Relaxed crystal structures

YAgZn2Te4 (P3m1), relaxed in r2SCAN+rVV10:
{"group": "P3m1", "cell": {"a": 4.353, "c": 14.495}, "sites": [["Y", "1a", 0, 0, 0], ["Te", "1b", "1/3", "2/3", 0.1241], ["Ag", "1c", "2/3", "1/3", 0.2137], ["Te", "1c", "2/3", "1/3", 0.3995], ["Zn", "1a", 0, 0, 0.456], ["Te", "1a", 0, 0, 0.6413], ["Zn", "1c", "2/3", "1/3", 0.6972], ["Te", "1c", "2/3", "1/3", 0.8817]]}

YAgCd2Te4 (P3m1), relaxed in r2SCAN+rVV10:
{"group": "P3m1", "cell": {"a": 4.537, "c": 14.791}, "sites": [["Y", "1a", 0, 0, 0], ["Te", "1b", "1/3", "2/3", 0.1169], ["Ag", "1c", "2/3", "1/3", 0.1911], ["Te", "1c", "2/3", "1/3", 0.3748], ["Cd", "1a", 0, 0, 0.4398], ["Te", "1a", 0, 0, 0.633], ["Cd", "1c", "2/3", "1/3", 0.6976], ["Te", "1c", "2/3", "1/3", 0.8907]]}

LaAgCd2Te4 (P3m1), relaxed in r2SCAN+rVV10:
{"group": "P3m1", "cell": {"a": 4.628, "c": 14.756}, "sites": [["La", "1a", 0, 0, 0], ["Te", "1b", "1/3", "2/3", 0.1255], ["Ag", "1c", "2/3", "1/3", 0.1879], ["Te", "1c", "2/3", "1/3", 0.3739], ["Cd", "1a", 0, 0, 0.4338], ["Te", "1a", 0, 0, 0.6284], ["Cd", "1c", "2/3", "1/3", 0.6875], ["Te", "1c", "2/3", "1/3", 0.882]]}

Cu2CdHfTe4 (P-42m), relaxed in r2SCAN+rVV10:
{"group": "P-42m", "cell": {"a": 6.003, "c": 6.474}, "sites": [["Hf", "1a", 0, 0, 0], ["Cu", "2e", 0.5, 0, 0], ["Cd", "1c", 0, 0, 0.5], ["Te", "4n", 0.2688, 0.2688, 0.236]]}

Cu2CdTiTe4 (P-42m), relaxed in r2SCAN+rVV10:
{"group": "P-42m", "cell": {"a": 5.955, "c": 6.427}, "sites": [["Ti", "1a", 0, 0, 0], ["Cu", "2e", 0.5, 0, 0], ["Cd", "1c", 0, 0, 0.5], ["Te", "4n", 0.263, 0.263, 0.2294]]}

Cu2HgHfTe4 (P-42m), relaxed in r2SCAN+rVV10:
{"group": "P-42m", "cell": {"a": 6.019, "c": 6.375}, "sites": [["Hf", "1a", 0, 0, 0], ["Cu", "2e", 0.5, 0, 0], ["Hg", "1c", 0, 0, 0.5], ["Te", "4n", 0.271, 0.271, 0.2356]]}

Ag2CdHfTe4 (P-42m), relaxed in r2SCAN+rVV10:
{"group": "P-42m", "cell": {"a": 6.386, "c": 6.599}, "sites": [["Hf", "1a", 0, 0, 0], ["Ag", "2e", 0.5, 0, 0], ["Cd", "1c", 0, 0, 0.5], ["Te", "4n", 0.2513, 0.2513, 0.2448]]}

Ag2ZnHfTe4 (P-42m), relaxed in r2SCAN:
{"group": "P-42m", "cell": {"a": 6.439, "c": 6.312}, "sites": [["Hf", "1a", 0, 0, 0], ["Ag", "2e", 0.5, 0, 0], ["Zn", "1c", 0, 0, 0.5], ["Te", "4n", 0.2431, 0.2431, 0.2618]]}

Cu2CdZrTe4 (P-42m), relaxed in r2SCAN:
{"group": "P-42m", "cell": {"a": 6.09, "c": 6.534}, "sites": [["Zr", "1a", 0, 0, 0], ["Cu", "2e", 0.5, 0, 0], ["Cd", "1c", 0, 0, 0.5], ["Te", "4n", 0.2668, 0.2668, 0.2336]]}

Ag2ZnHfTe4 (P-42m), relaxed in r2SCAN+rVV10:
{"group": "P-42m", "cell": {"a": 6.345, "c": 6.248}, "sites": [["Hf", "1a", 0, 0, 0], ["Ag", "2e", 0.5, 0, 0], ["Zn", "1c", 0, 0, 0.5], ["Te", "4n", 0.2471, 0.2471, 0.2651]]}
